Relaxed structures from a DFT study of an O vacancy near the interface of amorphous HfO2 on monolayer WS2

They can include metastable forms and reference structures, such as a clean host or a free molecule. Learned potentials proposed many of the starting structures, and made any amorphous part.

A reaction's end (H9Hf46O95S32W16, charge +1), relaxed in r2SCAN+rVV10:
198
Lattice="12.6808 0 0 0 10.9819 0 0 0 19.6542" pbc="T T T"
S 1.363 1.385 1.527
S 4.512 1.39 1.531
S 7.681 1.385 1.5
S 10.879 1.39 1.528
S 6.096 4.126 1.513
S 9.294 4.113 1.509
S 12.469 4.117 1.518
S 1.37 6.871 1.512
S 4.504 6.891 1.546
S 7.684 6.873 1.492
S 10.877 6.86 1.48
S 2.954 9.634 1.52
S 6.1 9.632 1.535
S 9.288 9.642 1.508
S 12.477 9.629 1.484
S 2.938 4.125 1.552
W 9.278 5.96 3.047
W 10.889 8.697 3.034
W 2.936 0.471 3.101
W 6.106 0.475 3.089
W 9.271 0.479 3.067
W 12.459 0.456 3.079
W 1.356 3.208 3.108
W 4.528 3.214 3.101
W 7.693 3.217 3.062
W 10.876 3.222 3.089
W 2.941 5.96 3.103
W 6.111 5.963 3.073
W 12.46 5.957 3.067
W 1.365 8.703 3.068
W 4.527 8.714 3.1
W 7.691 8.701 3.061
S 7.691 1.396 4.641
S 10.848 1.373 4.64
S 6.127 4.14 4.639
S 9.275 4.143 4.63
S 1.353 6.879 4.648
S 7.704 6.878 4.622
S 10.855 6.874 4.599
S 9.295 9.595 4.582
S 12.458 9.593 4.612
S 1.335 1.366 4.653
S 4.526 1.384 4.666
S 2.951 4.132 4.677
S 12.451 4.148 4.653
S 4.54 6.877 4.655
S 2.934 9.615 4.658
S 6.127 9.621 4.657
H 8.941 10.106 6.697
H 11.266 7.376 6.975
H 8.973 3.4 7.109
O 2.449 2.001 7.242
O 11.889 10.622 7.314
O 12.048 2.546 7.352
H 6.292 5.422 7.414
O 12.123 7.453 7.415
O 9.113 10.778 7.367
Hf 10.714 1.151 7.534
O 6.684 6.296 7.576
O 3.631 6.597 7.614
O 1.583 4.719 7.696
O 5.339 3.842 7.755
O 8.87 2.816 7.881
O 4.284 9.767 7.858
O 1.888 9.726 8.01
Hf 3.601 4.717 8.249
Hf 3.067 0.477 8.341
O 5.146 1.101 8.29
Hf 1.022 2.799 8.348
O 11.036 4.909 8.401
O 7.528 8.989 8.483
Hf 12.641 9.239 8.458
Hf 6.644 2.596 8.577
Hf 0.091 5.803 8.597
Hf 3.251 8.169 8.685
Hf 5.948 10.221 8.869
O 1.287 7.459 9.101
O 7.459 0.699 9.271
O 1.038 1.078 9.327
Hf 7.164 7.078 9.265
O 10.415 0.735 9.445
O 9.071 6.4 9.415
O 10.66 8.841 9.431
Hf 9.064 10.063 9.421
O 3.096 3.118 9.598
O 7.41 4.323 9.566
Hf 9.556 4.394 9.621
O 5.263 8.038 9.602
O 0.714 4.18 10.078
O 3.571 5.57 10.121
O 3.164 0.14 10.339
H 4.809 2.46 10.408
O 12.112 6.506 10.43
O 0.432 9.639 10.404
O 5.783 2.546 10.514
O 11.063 3.21 10.616
O 3.034 8.242 10.826
O 5.787 10.543 10.81
O 8.395 8.529 10.858
O 8.449 2.619 11.016
Hf 10.158 7.357 10.953
O 6.514 6.203 11.107
Hf 1.126 0.466 11.226
Hf 0.862 7.84 11.229
Hf 10.263 1.563 11.337
Hf 2.578 4.037 11.327
O 8.825 10.923 11.334
O 10.161 5.34 11.407
Hf 4.596 6.857 11.35
Hf 7.063 1.045 11.499
Hf 6.878 4.221 11.627
Hf 12.085 4.7 11.714
Hf 4.016 10.115 11.873
O 1.376 5.613 11.982
O 1.702 2.274 12.101
O 11.602 8.219 12.139
O 11.98 0.733 12.189
O 5.238 8.545 12.499
O 2.081 10.265 12.541
Hf 8.216 9.284 12.791
O 4.588 0.605 13.007
O 6.798 2.479 13.047
O 9.236 7.398 13.019
O 8.202 4.694 13.082
O 1.483 7.926 13.09
O 3.732 6.526 13.186
O 7.157 10.91 13.245
O 9.771 1.72 13.31
O 12.274 3.589 13.391
O 9.919 9.832 13.53
O 2.774 4.054 13.554
O 12.13 6.156 13.685
Hf 1.768 6.111 14.032
Hf 11.019 7.957 14.087
Hf 11.143 0.373 14.162
Hf 1.318 2.609 14.163
O 6.01 5.96 14.212
Hf 8.512 3.03 14.334
Hf 4.604 4.488 14.429
Hf 5.01 7.751 14.371
O 7.166 8.334 14.44
Hf 1.586 9.479 14.43
Hf 5.855 0.9 14.489
Hf 8.037 6.309 14.454
O 12.223 9.609 14.557
O 1.712 0.572 14.694
O 3.542 9.103 14.86
O 4.744 2.52 15.122
Hf 11.543 4.799 15.223
O 9.979 6.191 15.179
O 0.936 4.574 15.324
O 12.425 1.778 15.356
O 1.329 7.551 15.422
O 10.164 3.284 15.492
O 3.409 5.834 15.49
O 7.486 1.805 15.561
O 7.8 4.546 15.551
O 5.676 10.306 15.695
O 10.154 0.557 15.831
O 9.916 8.724 15.902
O 2.261 2.63 16.113
O 5.221 7.8 16.402
O 11.971 6.546 16.474
O 7.83 6.945 16.517
O 5.276 4.514 16.608
Hf 7.059 8.905 16.635
Hf 1.278 0.747 16.744
O 1.627 9.694 16.671
Hf 3.879 9.53 16.878
Hf 11.21 2.099 17.065
Hf 4.228 2.5 17.107
O 11.824 4.093 17.187
Hf 10.154 7.13 17.151
O 8.059 10.543 17.179
O 3.332 0.558 17.311
Hf 1.224 4.006 17.313
Hf 0.81 7.747 17.295
O 12.055 0.144 17.421
Hf 7.183 5.078 17.37
Hf 10.239 10.199 17.384
Hf 7.727 1.57 17.535
Hf 3.795 6.013 17.466
O 3.044 7.934 17.831
O 5.782 1.59 17.932
O 1.621 5.94 17.874
O 0.551 2.231 18.033
O 11.581 8.488 17.969
O 3.241 4.021 18.072
O 9.733 1.286 18.218
O 7.815 3.447 18.181
O 5.628 9.458 18.174
O 9.155 5.67 18.258
O 8.922 8.529 18.277
O 5.654 6.094 18.544
H 5.815 10.327 18.561
H 9.532 4.889 18.681
H 5.815 6.879 19.081
H 8.801 8.376 19.22

A reaction's end (H9Hf46O95S32W16, charge +1), relaxed in r2SCAN+rVV10:
198
Lattice="12.6808 0 0 0 10.9819 0 0 0 19.6542" pbc="T T T"
S 1.259 1.381 1.518
S 4.415 1.387 1.52
S 7.587 1.385 1.499
S 10.777 1.392 1.531
S 2.835 4.121 1.538
S 6 4.124 1.507
S 9.194 4.115 1.514
S 12.363 4.116 1.513
S 1.267 6.87 1.502
S 4.407 6.886 1.533
S 7.59 6.874 1.493
S 10.775 6.861 1.482
S 2.854 9.632 1.51
S 6.002 9.63 1.531
S 9.184 9.642 1.514
S 12.37 9.628 1.481
W 10.787 8.698 3.036
W 2.837 0.47 3.09
W 6.007 0.474 3.083
W 9.172 0.479 3.071
W 12.358 0.455 3.075
W 1.255 3.205 3.098
W 4.428 3.212 3.09
W 7.594 3.216 3.063
W 10.777 3.223 3.091
W 2.84 5.957 3.088
W 6.011 5.961 3.068
W 9.179 5.96 3.052
W 12.361 5.958 3.062
W 1.265 8.702 3.058
W 4.426 8.712 3.09
W 7.589 8.7 3.063
S 1.236 1.364 4.642
S 7.589 1.394 4.641
S 10.752 1.373 4.641
S 6.021 4.138 4.634
S 9.175 4.141 4.635
S 12.356 4.15 4.647
S 1.258 6.878 4.636
S 4.435 6.873 4.645
S 7.601 6.876 4.622
S 10.76 6.874 4.602
S 2.834 9.615 4.647
S 9.193 9.595 4.587
S 12.361 9.593 4.608
S 4.425 1.382 4.655
S 2.85 4.13 4.662
S 6.021 9.62 4.652
H 8.929 10.107 6.714
H 11.285 7.39 6.949
O 2.4 1.944 7.155
H 8.963 3.398 7.154
O 12.025 2.551 7.287
O 11.864 10.639 7.303
H 6.302 5.448 7.411
O 12.137 7.477 7.399
O 9.099 10.786 7.378
Hf 10.684 1.177 7.533
O 6.682 6.328 7.573
O 1.597 4.741 7.696
O 3.638 6.608 7.737
O 5.343 3.878 7.798
O 4.3 9.81 7.846
O 8.919 2.831 7.945
O 1.888 9.774 8.002
Hf 3.094 0.53 8.344
O 5.149 1.12 8.316
Hf 1.019 2.8 8.264
Hf 3.638 4.716 8.322
O 11.084 4.919 8.366
Hf 12.637 9.271 8.438
O 7.548 8.981 8.517
Hf 0.116 5.832 8.575
Hf 6.585 2.61 8.722
Hf 3.239 8.248 8.673
Hf 5.967 10.221 8.878
O 1.294 7.487 9.092
O 7.473 0.709 9.292
O 1.009 1.114 9.318
Hf 7.202 7.029 9.285
O 10.431 0.751 9.448
O 9.141 6.449 9.386
O 10.685 8.867 9.44
Hf 9.078 10.075 9.434
O 2.962 3.093 9.473
Hf 9.609 4.407 9.594
O 7.488 4.455 9.569
O 5.292 8.08 9.607
O 0.723 4.181 10.093
O 3.145 0.137 10.341
O 3.761 5.377 10.295
O 12.134 6.51 10.425
O 0.441 9.64 10.39
O 5.936 2.624 10.605
O 11.117 3.233 10.613
O 3.04 8.235 10.783
O 5.783 10.578 10.812
O 8.427 8.54 10.881
O 8.552 2.694 11.019
Hf 10.188 7.375 10.951
O 6.492 6.2 11.144
Hf 1.127 0.448 11.193
Hf 2.478 3.95 11.232
Hf 0.87 7.847 11.222
Hf 10.305 1.587 11.335
Hf 4.608 6.969 11.317
O 8.856 10.952 11.343
O 10.167 5.359 11.401
Hf 7.072 1.078 11.477
Hf 6.983 4.178 11.599
Hf 12.088 4.726 11.735
Hf 4.038 10.209 11.909
O 1.407 5.596 11.969
O 1.731 2.229 12.107
O 11.646 8.227 12.143
O 12.008 0.73 12.186
H 5.219 4.303 12.54
O 5.23 8.601 12.502
O 2.087 10.251 12.532
Hf 8.268 9.307 12.798
O 9.283 7.407 13.031
O 4.592 0.67 13.055
O 6.906 2.453 13.08
O 8.262 4.69 13.111
O 1.557 7.901 13.069
O 3.836 6.495 13.17
O 7.147 10.887 13.225
O 9.827 1.728 13.318
O 12.332 3.58 13.384
O 2.867 4.036 13.515
O 9.971 9.841 13.538
O 12.16 6.146 13.665
Hf 1.836 6.089 14.002
Hf 11.061 7.957 14.092
Hf 11.2 0.38 14.154
Hf 1.389 2.602 14.161
O 6.06 5.965 14.285
Hf 8.57 3.025 14.356
Hf 5.08 7.77 14.363
O 7.208 8.333 14.434
Hf 1.632 9.461 14.42
Hf 5.927 0.908 14.502
Hf 4.669 4.499 14.514
Hf 8.091 6.303 14.462
O 12.275 9.603 14.554
O 1.771 0.559 14.694
O 3.591 9.097 14.854
O 4.824 2.525 15.167
Hf 11.601 4.794 15.22
O 10.029 6.184 15.187
O 0.998 4.562 15.303
O 12.489 1.775 15.356
O 1.386 7.529 15.402
O 10.231 3.282 15.507
O 3.434 5.806 15.509
O 7.548 1.798 15.595
O 7.854 4.541 15.578
O 5.729 10.303 15.696
O 10.215 0.554 15.831
O 9.972 8.718 15.901
O 2.329 2.623 16.107
O 5.263 7.802 16.398
O 12.026 6.542 16.459
O 7.885 6.955 16.528
O 5.316 4.527 16.63
Hf 7.105 8.909 16.643
Hf 1.329 0.735 16.736
O 1.677 9.68 16.661
Hf 3.925 9.519 16.873
Hf 11.271 2.099 17.064
Hf 4.276 2.471 17.14
O 11.892 4.094 17.184
Hf 10.211 7.125 17.153
O 8.113 10.538 17.189
O 3.378 0.546 17.321
Hf 1.286 3.998 17.302
Hf 0.866 7.736 17.279
O 12.113 0.141 17.424
Hf 7.238 5.088 17.388
Hf 10.298 10.196 17.377
Hf 3.839 6.008 17.487
Hf 7.78 1.567 17.567
O 3.09 7.928 17.833
O 1.673 5.93 17.875
O 5.831 1.567 17.962
O 0.614 2.227 18.024
O 11.648 8.479 17.957
O 3.293 4.007 18.087
O 9.789 1.293 18.217
O 7.84 3.449 18.205
O 5.675 9.458 18.172
O 9.21 5.661 18.258
O 9 8.529 18.284
O 5.698 6.105 18.554
H 5.855 10.331 18.555
H 9.586 4.886 18.693
H 5.861 6.879 19.107
H 8.894 8.401 19.233

A reaction's end (H9Hf46O95S32W16, charge +1), relaxed in r2SCAN+rVV10:
198
Lattice="12.6808 0 0 0 10.9819 0 0 0 19.6542" pbc="T T T"
S 1.312 1.397 1.512
S 4.465 1.404 1.519
S 7.635 1.4 1.494
S 10.828 1.407 1.522
S 2.889 4.138 1.536
S 6.051 4.138 1.506
S 9.244 4.127 1.507
S 12.417 4.13 1.505
S 1.319 6.885 1.494
S 4.458 6.906 1.533
S 7.64 6.889 1.488
S 10.826 6.874 1.474
S 2.907 9.649 1.505
S 6.055 9.647 1.524
S 12.424 9.643 1.473
S 9.238 9.659 1.505
W 9.231 5.974 3.045
W 10.839 8.712 3.028
W 2.887 0.485 3.086
W 6.058 0.489 3.079
W 9.223 0.495 3.062
W 12.409 0.47 3.067
W 1.307 3.221 3.093
W 4.48 3.228 3.089
W 7.645 3.23 3.06
W 10.828 3.236 3.082
W 2.892 5.974 3.085
W 6.064 5.976 3.065
W 12.413 5.972 3.054
W 1.318 8.716 3.051
W 4.479 8.73 3.087
W 7.642 8.717 3.056
S 1.283 1.378 4.635
S 7.642 1.408 4.636
S 10.802 1.39 4.633
S 6.075 4.153 4.633
S 9.228 4.156 4.628
S 12.406 4.163 4.641
S 1.307 6.893 4.631
S 4.489 6.89 4.64
S 7.654 6.892 4.616
S 10.811 6.888 4.593
S 2.885 9.629 4.643
S 6.075 9.636 4.647
S 9.247 9.611 4.579
S 12.414 9.607 4.599
S 4.474 1.397 4.653
S 2.902 4.146 4.66
H 8.945 10.126 6.705
H 11.316 7.342 6.95
O 2.364 1.991 7.142
H 8.979 3.445 7.179
O 11.829 10.686 7.248
O 11.977 2.604 7.312
H 6.301 5.466 7.425
O 12.165 7.472 7.394
O 9.08 10.798 7.384
Hf 10.648 1.219 7.55
O 1.558 4.794 7.631
O 6.692 6.345 7.574
O 3.586 6.687 7.607
O 5.316 3.938 7.784
O 4.275 9.847 7.886
O 8.921 2.857 7.953
O 1.88 9.828 8.002
Hf 3.574 4.797 8.214
O 5.13 1.154 8.291
Hf 0.987 2.871 8.26
Hf 12.624 9.31 8.349
Hf 3.064 0.597 8.35
O 11.106 4.995 8.495
O 7.514 9.005 8.538
Hf 6.549 2.657 8.7
Hf 0.162 5.87 8.677
Hf 3.249 8.258 8.685
Hf 5.948 10.27 8.883
O 1.269 7.597 9.124
O 7.454 0.732 9.29
O 0.998 1.182 9.293
Hf 7.165 7.065 9.295
O 3.019 3.107 9.418
O 10.673 8.818 9.402
Hf 9.086 10.053 9.429
O 10.428 0.735 9.457
O 9.096 6.424 9.452
O 7.443 4.445 9.584
O 5.24 8.03 9.607
Hf 9.593 4.41 9.662
O 0.784 4.258 10.044
O 3.506 5.571 10.12
O 0.308 9.787 10.301
O 3.094 0.218 10.371
O 5.895 2.615 10.58
O 11.155 3.188 10.609
O 12.293 6.53 10.603
O 3.026 8.301 10.828
O 5.711 10.624 10.813
O 8.44 8.525 10.875
O 8.546 2.681 11.028
Hf 10.212 7.346 10.962
O 6.474 6.243 11.142
Hf 1.069 0.53 11.162
Hf 2.766 3.884 11.244
Hf 0.85 8.107 11.198
Hf 10.28 1.58 11.341
O 8.838 10.932 11.333
Hf 7.073 1.111 11.441
O 10.26 5.342 11.412
Hf 4.553 6.85 11.364
Hf 6.848 4.23 11.594
Hf 12.194 4.64 11.716
Hf 3.969 10.188 11.881
O 1.572 2.297 12.053
O 11.969 0.733 12.236
O 11.599 8.329 12.152
O 1.53 5.108 12.316
O 1.946 10.18 12.448
O 5.174 8.589 12.468
Hf 8.234 9.299 12.77
O 9.272 7.389 13.013
O 4.419 0.66 13.136
O 6.796 2.467 13.075
O 8.201 4.694 13.077
O 1.49 7.857 13.05
O 7.064 10.872 13.158
O 9.74 1.683 13.323
O 3.762 6.482 13.286
H 3.704 2.459 13.393
O 12.13 3.525 13.429
O 3.259 3.345 13.464
O 9.894 9.83 13.581
O 12.165 6.161 13.692
Hf 1.226 2.56 14.125
Hf 1.776 6.147 14.076
Hf 11.037 7.944 14.085
Hf 11.118 0.354 14.162
Hf 8.514 3.016 14.323
O 6.043 6.023 14.251
Hf 5.088 7.84 14.341
Hf 8.077 6.296 14.437
O 7.213 8.335 14.429
Hf 1.569 9.457 14.396
Hf 5.895 0.855 14.485
O 1.697 0.531 14.648
Hf 4.757 4.499 14.555
O 12.227 9.596 14.564
O 3.523 9.078 14.838
O 0.985 4.464 15.194
Hf 11.549 4.752 15.187
O 10.005 6.161 15.184
O 4.905 2.494 15.252
O 12.43 1.725 15.363
O 1.325 7.565 15.431
O 10.151 3.256 15.527
O 7.782 4.529 15.542
O 3.312 5.572 15.522
O 7.535 1.739 15.553
O 5.694 10.203 15.632
O 10.173 0.536 15.866
O 9.987 8.692 15.916
O 2.296 2.554 16.069
O 5.184 7.739 16.389
O 12.016 6.488 16.49
O 7.865 6.94 16.521
O 5.33 4.576 16.616
Hf 1.288 0.707 16.724
Hf 7.063 8.875 16.657
O 1.641 9.664 16.673
Hf 3.859 9.46 16.866
Hf 11.228 2.07 17.073
O 11.901 4.046 17.122
Hf 4.245 2.382 17.151
Hf 1.292 3.948 17.247
Hf 10.207 7.096 17.156
O 8.079 10.491 17.176
O 3.349 0.5 17.313
Hf 0.829 7.702 17.322
O 12.08 0.12 17.443
Hf 7.232 5.08 17.386
Hf 10.273 10.164 17.398
Hf 7.771 1.537 17.531
Hf 3.822 5.957 17.471
O 1.657 5.873 17.849
O 3.042 7.882 17.84
O 5.827 1.498 17.955
O 0.604 2.204 18.015
O 11.635 8.446 17.986
O 3.291 3.948 18.066
O 5.618 9.457 18.145
O 9.753 1.256 18.238
O 7.821 3.417 18.164
O 9.202 5.634 18.255
O 8.987 8.497 18.296
H 5.79 10.349 18.491
O 5.679 6.06 18.559
H 9.567 4.865 18.709
H 5.819 6.764 19.203
H 8.891 8.347 19.242

A reaction's end (H9Hf46O95S32W16, charge +1), relaxed in HSE06+D3(BJ):
198
Lattice="12.6808 0 0 0 10.9819 0 0 0 19.6542" pbc="T T T"
S 1.223 1.333 1.53
S 4.384 1.337 1.532
S 7.557 1.337 1.522
S 2.802 4.073 1.545
S 5.971 4.078 1.524
S 9.161 4.073 1.533
S 12.326 4.072 1.527
S 1.23 6.824 1.517
S 4.377 6.838 1.546
S 7.56 6.83 1.52
S 10.739 6.818 1.51
S 2.818 9.583 1.523
S 5.971 9.578 1.546
S 9.146 9.589 1.548
S 12.331 9.581 1.504
S 10.74 1.343 1.552
W 2.803 0.423 3.086
W 5.973 0.424 3.084
W 9.138 0.431 3.083
W 12.326 0.41 3.08
W 1.222 3.158 3.093
W 4.394 3.165 3.085
W 7.561 3.169 3.069
W 10.743 3.177 3.094
W 2.806 5.909 3.083
W 5.977 5.912 3.073
W 9.146 5.914 3.065
W 12.328 5.911 3.066
W 1.23 8.655 3.061
W 4.391 8.664 3.09
W 7.553 8.652 3.077
W 10.753 8.652 3.053
S 1.209 1.32 4.628
S 4.39 1.336 4.637
S 7.552 1.347 4.632
S 10.725 1.331 4.631
S 2.815 4.082 4.64
S 5.982 4.087 4.622
S 9.141 4.092 4.627
S 12.327 4.101 4.633
S 1.228 6.83 4.622
S 4.396 6.825 4.63
S 7.564 6.825 4.62
S 10.732 6.826 4.603
S 9.156 9.55 4.591
S 2.799 9.569 4.632
S 5.98 9.574 4.642
S 12.332 9.551 4.603
H 8.961 10.117 6.705
H 11.316 7.393 6.918
H 8.968 3.403 7.139
O 2.395 1.94 7.151
O 12.03 2.555 7.297
O 11.87 10.644 7.304
H 6.313 5.463 7.436
O 12.15 7.486 7.388
O 9.11 10.79 7.375
Hf 10.696 1.181 7.53
O 6.703 6.336 7.582
O 1.6 4.749 7.7
O 3.631 6.62 7.743
O 5.348 3.902 7.811
O 8.928 2.847 7.931
O 4.3 9.822 7.854
O 1.891 9.779 7.998
Hf 3.087 0.532 8.34
O 5.149 1.133 8.313
Hf 1.032 2.809 8.259
Hf 3.641 4.734 8.331
O 11.087 4.946 8.362
Hf 12.64 9.278 8.439
O 7.544 9.008 8.528
Hf 0.12 5.845 8.573
Hf 6.583 2.626 8.726
Hf 3.238 8.261 8.672
Hf 5.965 10.249 8.877
O 1.288 7.504 9.092
O 7.472 0.726 9.291
O 1.034 1.128 9.32
Hf 7.204 7.062 9.285
O 10.432 0.762 9.445
O 9.132 6.459 9.396
O 10.688 8.877 9.435
Hf 9.085 10.09 9.432
O 2.956 3.12 9.47
O 7.507 4.438 9.576
Hf 9.62 4.426 9.587
O 5.291 8.087 9.607
O 0.72 4.194 10.097
O 3.153 0.137 10.337
O 3.758 5.384 10.303
O 12.142 6.521 10.422
O 0.449 9.651 10.389
O 5.947 2.637 10.61
O 11.108 3.252 10.617
O 3.042 8.233 10.774
O 5.794 10.587 10.811
Hf 10.196 7.387 10.944
O 8.444 8.556 10.883
O 8.555 2.694 11.039
O 6.487 6.203 11.122
Hf 1.141 0.457 11.193
Hf 2.473 3.964 11.234
Hf 0.877 7.858 11.223
Hf 10.308 1.6 11.333
Hf 4.609 6.977 11.315
O 8.861 10.965 11.339
O 10.176 5.377 11.394
Hf 7.077 1.093 11.48
Hf 6.996 4.186 11.601
Hf 12.091 4.743 11.733
Hf 4.053 10.228 11.908
O 1.408 5.609 11.969
O 1.743 2.24 12.107
O 11.655 8.23 12.135
O 12.016 0.749 12.176
H 5.234 4.323 12.544
O 5.218 8.608 12.498
O 2.106 10.267 12.529
Hf 8.288 9.327 12.798
O 4.623 0.689 13.04
O 9.292 7.431 13.034
O 6.919 2.468 13.084
O 8.265 4.709 13.118
O 1.573 7.914 13.064
O 3.853 6.498 13.177
O 7.162 10.902 13.223
O 9.845 1.746 13.316
O 12.353 3.605 13.378
O 2.873 4.053 13.507
O 9.989 9.858 13.534
O 12.172 6.165 13.674
Hf 1.841 6.104 13.999
Hf 11.218 0.399 14.145
Hf 11.07 7.981 14.082
Hf 1.399 2.621 14.158
O 6.073 5.986 14.291
Hf 8.588 3.047 14.353
Hf 5.09 7.786 14.358
O 7.215 8.349 14.427
Hf 1.644 9.473 14.415
Hf 5.944 0.935 14.493
Hf 4.675 4.527 14.512
Hf 8.106 6.324 14.47
O 12.292 9.624 14.526
O 1.775 0.57 14.692
O 3.603 9.109 14.852
O 4.836 2.547 15.164
Hf 11.617 4.819 15.226
O 10.049 6.219 15.19
O 12.503 1.791 15.345
O 1.01 4.573 15.301
O 1.375 7.547 15.393
O 10.249 3.307 15.494
O 3.437 5.821 15.509
O 7.564 1.821 15.589
O 7.878 4.569 15.581
O 5.74 10.325 15.685
O 10.237 0.572 15.822
O 10.022 8.735 15.9
O 2.339 2.634 16.101
O 5.269 7.832 16.394
O 12.042 6.527 16.496
O 7.894 6.99 16.534
O 5.326 4.553 16.623
Hf 7.095 8.941 16.636
Hf 1.346 0.748 16.728
O 1.694 9.693 16.653
Hf 3.928 9.528 16.868
Hf 11.29 2.108 17.052
Hf 4.288 2.48 17.134
O 11.91 4.09 17.179
Hf 10.237 7.151 17.161
O 8.128 10.55 17.182
O 3.388 0.561 17.315
Hf 1.298 4.006 17.299
Hf 0.884 7.741 17.278
O 12.128 0.161 17.417
Hf 7.253 5.109 17.388
Hf 10.319 10.215 17.364
Hf 3.846 6.012 17.488
Hf 7.796 1.584 17.559
O 3.096 7.936 17.826
O 1.696 5.935 17.877
O 5.846 1.582 17.951
O 0.634 2.235 18.015
O 11.686 8.492 17.953
O 3.304 4.013 18.078
O 9.802 1.308 18.201
O 7.845 3.464 18.194
O 5.676 9.504 18.164
O 9.22 5.683 18.257
O 9.062 8.564 18.296
H 5.843 10.389 18.514
O 5.704 6.102 18.558
H 9.59 4.913 18.693
H 5.866 6.828 19.163
H 8.978 8.493 19.249

A reaction's end (H9Hf46O95S32W16, charge +1), relaxed in HSE06+D3(BJ):
198
Lattice="12.6808 0 0 0 10.9819 0 0 0 19.6542" pbc="T T T"
S 1.31 1.352 1.536
S 4.466 1.356 1.537
S 7.637 1.353 1.52
S 10.827 1.359 1.549
S 6.051 4.096 1.525
S 9.245 4.088 1.529
S 12.415 4.089 1.531
S 1.317 6.84 1.523
S 7.64 6.845 1.514
S 10.826 6.833 1.506
S 2.902 9.601 1.529
S 6.054 9.597 1.545
S 9.235 9.607 1.539
S 12.421 9.598 1.505
S 2.888 4.093 1.554
S 4.458 6.859 1.553
W 10.838 8.668 3.048
W 2.888 0.441 3.093
W 6.056 0.442 3.086
W 9.222 0.448 3.078
W 12.411 0.427 3.083
W 1.307 3.177 3.1
W 4.479 3.183 3.091
W 7.645 3.187 3.066
W 10.827 3.193 3.093
W 2.891 5.928 3.092
W 6.061 5.931 3.073
W 9.229 5.931 3.059
W 12.411 5.928 3.069
W 1.315 8.673 3.066
W 4.476 8.683 3.095
W 7.638 8.669 3.071
S 1.294 1.339 4.636
S 10.806 1.346 4.631
S 4.475 1.354 4.643
S 7.637 1.365 4.63
S 2.901 4.101 4.649
S 6.071 4.106 4.623
S 9.225 4.111 4.623
S 12.408 4.117 4.638
S 1.309 6.848 4.629
S 4.486 6.845 4.634
S 7.65 6.844 4.617
S 10.811 6.843 4.598
S 2.884 9.586 4.638
S 6.069 9.591 4.643
S 9.241 9.565 4.583
S 12.414 9.566 4.605
H 8.976 10.111 6.69
H 11.306 7.372 6.945
H 8.961 3.401 7.09
O 2.442 1.984 7.235
O 11.902 10.622 7.319
O 12.056 2.545 7.363
H 6.308 5.437 7.437
O 12.145 7.455 7.408
O 9.132 10.775 7.365
Hf 10.732 1.147 7.531
O 6.718 6.3 7.588
O 3.631 6.603 7.624
O 1.594 4.72 7.705
O 5.351 3.865 7.768
O 8.863 2.828 7.864
O 4.291 9.774 7.871
O 1.898 9.726 8.011
Hf 3.067 0.474 8.338
O 5.156 1.112 8.28
Hf 1.038 2.801 8.345
Hf 3.613 4.731 8.264
O 11.048 4.928 8.403
O 7.532 9.011 8.495
Hf 12.653 9.24 8.463
Hf 6.651 2.61 8.576
Hf 0.104 5.809 8.599
Hf 3.259 8.176 8.69
Hf 5.956 10.247 8.864
O 1.291 7.469 9.107
O 7.465 0.713 9.271
O 1.061 1.087 9.335
Hf 7.172 7.102 9.271
O 10.418 0.744 9.442
O 9.072 6.407 9.426
O 10.67 8.847 9.43
Hf 9.076 10.072 9.421
O 3.095 3.135 9.595
O 7.433 4.304 9.581
Hf 9.571 4.41 9.618
O 5.268 8.029 9.604
O 0.719 4.184 10.085
O 3.578 5.57 10.135
O 3.176 0.138 10.337
H 4.827 2.466 10.423
O 12.127 6.511 10.431
O 0.448 9.643 10.406
O 5.794 2.551 10.518
O 11.058 3.223 10.622
O 3.048 8.24 10.824
O 5.801 10.541 10.803
Hf 10.174 7.363 10.949
O 8.418 8.539 10.862
O 8.454 2.613 11.042
O 6.518 6.199 11.092
Hf 1.143 0.471 11.229
Hf 0.875 7.844 11.234
Hf 10.267 1.572 11.338
Hf 2.583 4.042 11.329
O 8.833 10.93 11.332
O 10.176 5.353 11.404
Hf 4.607 6.856 11.356
Hf 7.068 1.049 11.503
Hf 6.885 4.222 11.634
Hf 12.095 4.709 11.713
Hf 4.033 10.124 11.869
O 1.385 5.619 11.986
O 1.718 2.279 12.105
O 11.618 8.216 12.135
O 11.991 0.747 12.18
O 5.234 8.545 12.497
O 2.105 10.276 12.542
Hf 8.243 9.298 12.794
O 4.63 0.617 12.983
O 9.252 7.415 13.023
O 6.812 2.484 13.051
O 8.202 4.707 13.088
O 1.506 7.932 13.089
O 3.754 6.525 13.201
O 7.176 10.916 13.243
O 9.793 1.733 13.31
O 12.298 3.608 13.388
O 9.944 9.843 13.526
O 2.782 4.066 13.551
O 12.148 6.17 13.699
Hf 1.776 6.121 14.034
Hf 11.036 7.975 14.081
Hf 11.166 0.387 14.153
Hf 1.332 2.623 14.163
O 6.026 5.981 14.229
Hf 8.533 3.045 14.332
Hf 4.613 4.513 14.422
Hf 5.027 7.768 14.37
O 7.181 8.346 14.436
Hf 1.603 9.486 14.429
Hf 5.874 0.922 14.478
Hf 8.055 6.324 14.464
O 12.245 9.625 14.532
O 1.719 0.578 14.694
O 3.557 9.111 14.861
O 4.758 2.537 15.116
Hf 11.561 4.817 15.231
O 10.002 6.219 15.184
O 12.442 1.789 15.348
O 0.95 4.577 15.324
O 1.322 7.563 15.417
O 10.185 3.303 15.481
O 3.412 5.837 15.495
O 7.505 1.82 15.556
O 7.827 4.567 15.554
O 5.691 10.32 15.682
O 10.181 0.568 15.822
O 9.972 8.733 15.902
O 2.275 2.634 16.109
O 5.231 7.825 16.403
O 11.989 6.526 16.513
O 7.843 6.973 16.524
O 5.288 4.53 16.603
Hf 7.054 8.932 16.63
Hf 1.299 0.755 16.739
O 1.647 9.701 16.666
Hf 3.886 9.534 16.876
Hf 11.233 2.102 17.055
Hf 4.244 2.506 17.1
O 11.844 4.083 17.183
Hf 10.182 7.148 17.161
O 8.078 10.55 17.172
O 3.346 0.568 17.305
Hf 1.239 4.008 17.311
Hf 0.831 7.746 17.297
O 12.075 0.158 17.417
Hf 7.2 5.093 17.37
Hf 10.265 10.212 17.371
Hf 7.746 1.581 17.528
Hf 3.804 6.011 17.468
O 3.052 7.936 17.827
O 5.8 1.598 17.919
O 1.646 5.938 17.879
O 0.575 2.234 18.026
O 11.622 8.494 17.968
O 3.255 4.021 18.065
O 9.748 1.296 18.202
O 7.821 3.457 18.171
O 5.633 9.504 18.166
O 9.168 5.682 18.256
O 8.984 8.557 18.288
O 5.661 6.083 18.548
H 5.805 10.387 18.515
H 9.539 4.905 18.68
H 5.82 6.818 19.144
H 8.887 8.465 19.237
